Relaxed structures: I41/amd Mo2N(101) on F-43m BN(110)

3 cells of Mo2N(101) on 6 of BN(110), with [13-1] along [1-1-4]; the film is strained by −1.6% and −2.0% in the plane and +2.5% along its normal. The learned potential PET-MAD placed the film on the substrate, for up to three pairs of terminations. DFT then relaxed up to 6 Å on each side of the interface, with the rest of the substrate held and the rest of the film rigid, and the same atoms of each slab alone.

The strained slab of I41/amd Mo2N(101) alone (48 Mo and 24 N atoms), relaxed in r2SCAN+rVV10:
72
Lattice="2.5531 7.2211 0 -7.6592 0 0 0 0 28" pbc="T T F"
Mo -1.71 1.102 7.094
Mo 1.29 4.153 7.072
Mo -2.501 5.953 7.094
N -5.275 2.592 7.317
Mo -4.169 1.036 7.777
Mo -1.141 3.478 7.827
Mo -4.933 6.212 7.829
Mo -6.815 1.668 8.472
Mo -3.88 3.742 8.48
Mo -0.052 6.041 8.66
N -1.146 0.332 8.821
N -1.97 5.161 8.82
N -3.737 0.419 9.645
N -0.399 2.863 9.649
N -4.6 5.308 9.65
Mo -2.211 1.825 9.794
Mo 1.382 4.013 9.845
Mo -3.016 6.669 9.796
Mo -4.791 1.912 10.712
Mo -1.373 4.398 10.724
Mo 1.937 6.739 10.724
Mo 0.226 2.01 11.503
Mo -4.003 4.437 11.505
Mo -0.618 6.838 11.534
Mo -2.451 2.215 12.412
Mo 0.953 4.622 12.412
Mo -3.302 7.029 12.412
N -4.215 1.101 12.635
N -0.811 3.508 12.635
N -5.066 5.915 12.635
N -6.903 1.284 13.426
N -3.499 3.691 13.426
N -0.095 6.098 13.426
Mo -1.006 0.164 13.657
Mo -5.261 2.571 13.657
Mo -1.857 4.978 13.657
Mo -3.661 0.299 14.548
Mo -0.257 2.706 14.548
Mo -4.512 5.113 14.548
Mo -6.314 0.459 15.362
Mo -2.91 2.866 15.362
Mo 0.494 5.273 15.362
Mo -1.306 0.595 16.255
Mo -5.561 3.002 16.255
Mo -2.157 5.409 16.255
N 0.313 1.913 16.465
N -3.942 4.32 16.465
N -0.538 6.727 16.465
N -2.368 2.092 17.265
N 1.036 4.499 17.265
N -3.219 6.906 17.265
Mo -4.155 1.016 17.456
Mo -0.751 3.423 17.456
Mo -5.006 5.83 17.456
Mo -6.811 1.158 18.358
Mo -3.406 3.565 18.358
Mo -0.002 5.972 18.358
Mo -1.784 1.267 19.216
Mo -6.039 3.674 19.216
Mo -2.635 6.081 19.216
Mo -4.512 1.515 20.079
Mo -1.108 3.923 20.079
Mo -5.363 6.33 20.079
N -6.17 0.251 20.266
N -2.766 2.658 20.266
N 0.638 5.065 20.266
Mo 0.425 1.745 20.914
Mo -3.83 4.152 20.914
Mo -0.426 6.559 20.914
N -1.282 0.545 21.133
N -5.537 2.952 21.133
N -2.133 5.359 21.133

The interface (66 B, 48 Mo and 90 N atoms), relaxed in r2SCAN+rVV10:
204
Lattice="2.5531 7.2211 0 -7.6592 0 0 0 0 43.2" pbc="T T F"
N -6.383 2.765 7.133
N -3.83 2.765 7.133
N -1.277 2.765 7.133
N -3.83 6.375 7.133
N -1.277 6.375 7.133
N 1.276 6.375 7.133
B -5.107 3.421 7.352
B -2.554 3.421 7.352
B -0.001 3.421 7.352
B -5.107 7.031 7.352
B -2.554 7.031 7.352
B 0 7.031 7.352
N -5.106 0.923 8.374
N -2.553 0.923 8.374
N 0 0.923 8.374
B -6.383 1.801 8.356
B -3.83 1.801 8.356
B -1.277 1.801 8.356
N -5.106 4.534 8.374
N -2.553 4.534 8.374
N 0 4.534 8.374
B -3.83 5.412 8.356
B -1.277 5.412 8.356
B 1.276 5.412 8.356
N -6.383 2.706 9.681
N -3.83 2.706 9.681
N -1.277 2.706 9.681
B -5.106 3.607 9.697
B -2.553 3.607 9.697
B 0 3.607 9.697
N -3.83 6.317 9.681
N -1.277 6.317 9.681
N 1.276 6.317 9.681
B -5.106 7.217 9.697
B -2.553 7.217 9.697
B 0 7.217 9.697
N -5.106 0.903 10.949
N -2.553 0.903 10.949
N 0 0.903 10.949
B -6.383 1.805 10.949
B -3.83 1.805 10.949
B -1.277 1.805 10.949
N -5.106 4.513 10.949
N -2.553 4.513 10.949
N 0 4.513 10.949
B -3.83 5.416 10.949
B -1.277 5.416 10.949
B 1.276 5.416 10.949
B -5.106 0 12.226
B -2.553 0 12.226
B 0 0 12.226
N -6.383 2.708 12.226
N -3.83 2.708 12.226
N -1.277 2.708 12.226
B -5.106 3.611 12.226
B -2.553 3.611 12.226
B 0 3.611 12.226
N -3.83 6.319 12.226
N -1.276 6.319 12.226
N 1.277 6.319 12.226
N -5.106 0.903 13.502
N -2.553 0.903 13.502
N 0 0.903 13.502
B -6.383 1.805 13.502
B -3.83 1.805 13.502
B -1.277 1.805 13.502
N -5.106 4.513 13.502
N -2.553 4.513 13.502
N 0 4.513 13.502
B -3.83 5.416 13.502
B -1.277 5.416 13.502
B 1.276 5.416 13.502
B -5.106 0 14.779
B -2.553 0 14.779
B 0 0 14.779
N -6.383 2.708 14.779
N -3.83 2.708 14.779
N -1.277 2.708 14.779
B -5.106 3.611 14.779
B -2.553 3.611 14.779
B 0 3.611 14.779
N -3.83 6.319 14.779
N -1.276 6.319 14.779
N 1.277 6.319 14.779
N -5.106 0.903 16.055
N -2.553 0.903 16.055
N 0 0.903 16.055
B -6.383 1.805 16.055
B -3.83 1.805 16.055
B -1.277 1.805 16.055
N -5.106 4.513 16.055
N -2.553 4.513 16.055
N 0 4.513 16.055
B -3.83 5.416 16.055
B -1.277 5.416 16.055
B 1.276 5.416 16.055
B -2.548 0.006 17.348
N -6.381 2.7 17.295
N -3.826 2.702 17.344
N -1.277 2.706 17.347
B -5.097 3.601 17.309
B -0.002 3.599 17.302
N -3.829 6.319 17.344
N -1.278 6.317 17.328
N 1.271 6.316 17.312
B -2.548 7.21 17.306
B 2.539 7.215 17.324
B -2.556 3.603 17.358
N -5.103 0.911 18.615
N -0.009 0.912 18.619
B -6.391 1.784 18.589
N -5.092 4.535 18.59
N -0.016 4.526 18.601
B -3.821 5.389 18.637
B -1.29 5.393 18.61
B 1.284 5.406 18.608
N -2.542 0.922 18.669
B -3.815 1.799 18.68
B -1.285 1.805 18.665
N -2.556 4.51 18.661
B 0.006 3.451 19.637
N -6.396 2.761 19.704
B -5.135 3.497 19.676
B -2.566 7.082 19.654
N 1.306 6.291 19.792
N -1.29 6.364 19.811
B -5.139 7.09 19.753
N -3.864 2.732 19.912
N -3.834 6.41 19.937
B 0.075 7.123 19.917
N -1.237 2.74 19.976
B -2.568 3.586 20.027
N -2.354 0.343 21.436
N -2.688 4.417 21.39
Mo -1.248 5.939 21.824
Mo -0.594 1.463 21.869
Mo -4.696 3.509 21.905
N -6.563 2.651 21.983
Mo -3.92 5.996 22.202
Mo -3.34 1.45 22.757
Mo 0.159 4.125 22.881
Mo 0.963 6.642 23.402
Mo -2.561 4.102 23.49
Mo -6.055 1.667 23.618
Mo -1.01 1.927 24.392
Mo -1.844 6.69 24.356
Mo -5.227 4.345 24.504
N -3.588 5.6 24.492
N -2.737 0.751 24.606
N 0.654 3.192 24.687
N 1.35 5.872 25.427
N -5.39 0.931 25.5
N -2.04 3.42 25.487
Mo -3.784 2.293 25.66
Mo -0.405 4.707 25.663
Mo -4.638 7.07 25.661
Mo -6.433 2.433 26.549
Mo -2.216 0.066 26.572
Mo -3.082 4.855 26.569
Mo -4.869 0.195 27.359
Mo -1.465 2.602 27.359
Mo -5.72 5.009 27.359
Mo -7.52 0.331 28.252
Mo -4.116 2.738 28.252
Mo -0.712 5.145 28.252
N -5.88 1.624 28.475
N -2.476 4.031 28.475
N 0.928 6.438 28.475
N -0.909 1.807 29.267
N -5.164 4.214 29.267
N -1.76 6.621 29.267
Mo -2.671 0.687 29.497
Mo 0.733 3.094 29.497
Mo -3.522 5.501 29.497
Mo -5.326 0.822 30.389
Mo -1.922 3.229 30.389
Mo 1.482 5.636 30.389
Mo -0.414 1.108 31.23
Mo -4.669 3.515 31.23
Mo -1.265 5.922 31.23
Mo -3.069 1.25 32.081
Mo 0.335 3.657 32.081
Mo -3.92 6.064 32.081
N -4.846 0.151 32.324
N -1.441 2.559 32.324
N -5.697 4.966 32.324
N -7.521 0.322 33.169
N -4.117 2.729 33.169
N -0.712 5.136 33.169
Mo -5.887 1.628 33.402
Mo -2.483 4.035 33.402
Mo 0.922 6.443 33.402
Mo -0.925 1.825 34.271
Mo -5.181 4.232 34.271
Mo -1.776 6.639 34.271
Mo -3.513 1.88 34.993
Mo -0.109 4.287 34.993
Mo -4.364 6.694 34.993
Mo -6.294 2.2 35.836
Mo -2.89 4.607 35.836
Mo 0.514 7.014 35.836
N -0.226 0.835 36.079
N -4.481 3.242 36.079
N -1.077 5.649 36.079

The strained slab of I41/amd Mo2N(101) alone (48 Mo and 24 N atoms), relaxed in r2SCAN+rVV10:
72
Lattice="2.5531 7.2211 0 -7.6592 0 0 0 0 28" pbc="T T F"
N -2.34 0.205 6.839
N -6.595 2.612 6.839
N -3.191 5.019 6.839
Mo -0.544 1.275 7.031
Mo -4.799 3.682 7.031
Mo -1.395 6.089 7.031
Mo -3.331 1.607 7.914
Mo 0.073 4.014 7.914
Mo -4.182 6.421 7.914
Mo -5.879 1.6 8.583
Mo -2.475 4.007 8.584
Mo 0.929 6.414 8.583
Mo -0.902 1.783 9.482
Mo -5.157 4.19 9.482
Mo -1.753 6.596 9.482
N -2.659 0.657 9.702
N 0.745 3.064 9.702
N -3.51 5.471 9.702
N -5.354 0.856 10.574
N -1.95 3.263 10.574
N 1.454 5.67 10.574
Mo -3.721 2.157 10.751
Mo -0.317 4.564 10.751
Mo -4.572 6.971 10.751
Mo -6.39 2.321 11.667
Mo -2.986 4.728 11.667
Mo 0.418 7.135 11.667
Mo -4.818 0.101 12.483
Mo -1.414 2.508 12.483
Mo -5.669 4.915 12.483
Mo -7.469 0.237 13.377
Mo -4.065 2.644 13.377
Mo -0.661 5.051 13.377
N -5.829 1.53 13.6
N -2.425 3.938 13.6
N 0.979 6.345 13.6
N -0.858 1.713 14.391
N -5.113 4.12 14.391
N -1.709 6.527 14.391
Mo -2.62 0.594 14.622
Mo 0.784 3.001 14.622
Mo -3.471 5.408 14.622
Mo -5.275 0.729 15.513
Mo -1.871 3.136 15.513
Mo 1.533 5.543 15.513
Mo -0.363 1.014 16.354
Mo -4.618 3.421 16.354
Mo -1.214 5.828 16.354
Mo -3.018 1.157 17.206
Mo 0.386 3.564 17.206
Mo -3.869 5.971 17.206
N -4.795 0.058 17.448
N -1.391 2.465 17.448
N -5.646 4.872 17.448
N -7.47 0.228 18.293
N -4.066 2.635 18.293
N -0.661 5.042 18.293
Mo -5.836 1.535 18.526
Mo -2.432 3.942 18.526
Mo 0.973 6.349 18.526
Mo -0.874 1.731 19.396
Mo -5.129 4.139 19.396
Mo -1.725 6.546 19.396
Mo -3.462 1.787 20.117
Mo -0.058 4.194 20.117
Mo -4.313 6.601 20.117
Mo -6.243 2.107 20.96
Mo -2.839 4.514 20.96
Mo 0.565 6.921 20.96
N -0.175 0.741 21.203
N -4.43 3.148 21.203
N -1.026 5.556 21.203
